Relaxed crystal structures

FeCrF6 (P21/c), relaxed in HSE06:
{"group": "P2_1/c", "cell": {"a": 7.462, "b": 5.211, "c": 5.356, "beta": 92.04}, "sites": [["Fe", "2a", 0, 0, 0], ["Cr", "2b", 0.5, 0, 0], ["F", "4e", 0.9579, 0.2052, 0.7054], ["F", "4e", 0.543, 0.2837, 0.784], ["F", "4e", 0.2523, 0.0859, -0.0019]]}

Fe3Cr2F15 (C2/c), relaxed in r2SCAN+U:
{"group": "C2/c", "cell": {"a": 37.442, "b": 5.04, "c": 5.325, "beta": 102.5}, "sites": [["Fe", "4c", 0.25, 0.25, 0], ["Fe", "8f", 0.3507, 0.2503, 0.0984], ["Cr", "8f", 0.4505, 0.2497, 0.1986], ["F", "8f", 0.2384, 0.4393, 0.678], ["F", "8f", 0.3004, 0.3647, 0.0492], ["F", "8f", 0.3623, 0.5609, 0.9207], ["F", "8f", 0.3391, 0.9394, 0.2764], ["F", "8f", 0.4011, 0.1322, 0.1468], ["F", "8f", 0.4389, 0.4468, 0.8832], ["F", "8f", 0.462, 0.0535, 0.5141], ["F", "4e", 0.5, 0.3673, 0.25]]}

Co3Cr2F15 (C2/c), relaxed in r2SCAN+U:
{"group": "C2/c", "cell": {"a": 37.105, "b": 4.928, "c": 5.31, "beta": 103.08}, "sites": [["Co", "4c", 0.25, 0.25, 0], ["Cr", "8f", 0.3498, 0.25, 0.0991], ["Co", "8f", 0.4497, 0.2502, 0.1977], ["F", "8f", 0.2376, 0.4489, 0.6739], ["F", "8f", 0.3003, 0.3762, 0.0457], ["F", "8f", 0.3624, 0.5612, 0.9218], ["F", "8f", 0.3372, 0.9388, 0.2764], ["F", "8f", 0.3994, 0.1246, 0.1525], ["F", "8f", 0.4373, 0.4485, 0.8712], ["F", "8f", 0.462, 0.0511, 0.5243], ["F", "4e", 0.5, 0.3702, 0.25]]}

Co3Cr2F15 (Pnma), relaxed in r2SCAN+U:
{"group": "Pbnm", "cell": {"a": 5, "b": 5.311, "c": 36.574}, "sites": [["Co", "4b", 0.5, 0, 0], ["Cr", "8d", 0.5, -0.0001, 0.0998], ["Co", "8d", 0.4999, -0.0018, 0.1997], ["F", "8d", 0.7041, 0.3036, 0.0109], ["F", "8d", 0.3862, 0.9732, 0.0503], ["F", "8d", 0.6921, 0.3011, 0.0886], ["F", "8d", 0.3079, 0.6987, 0.111], ["F", "8d", 0.6129, 0.0265, 0.1493], ["F", "8d", 0.7036, 0.3029, 0.2105], ["F", "8d", 0.2969, 0.6936, 0.1889], ["F", "4c", 0.3928, 0.975, 0.25]]}
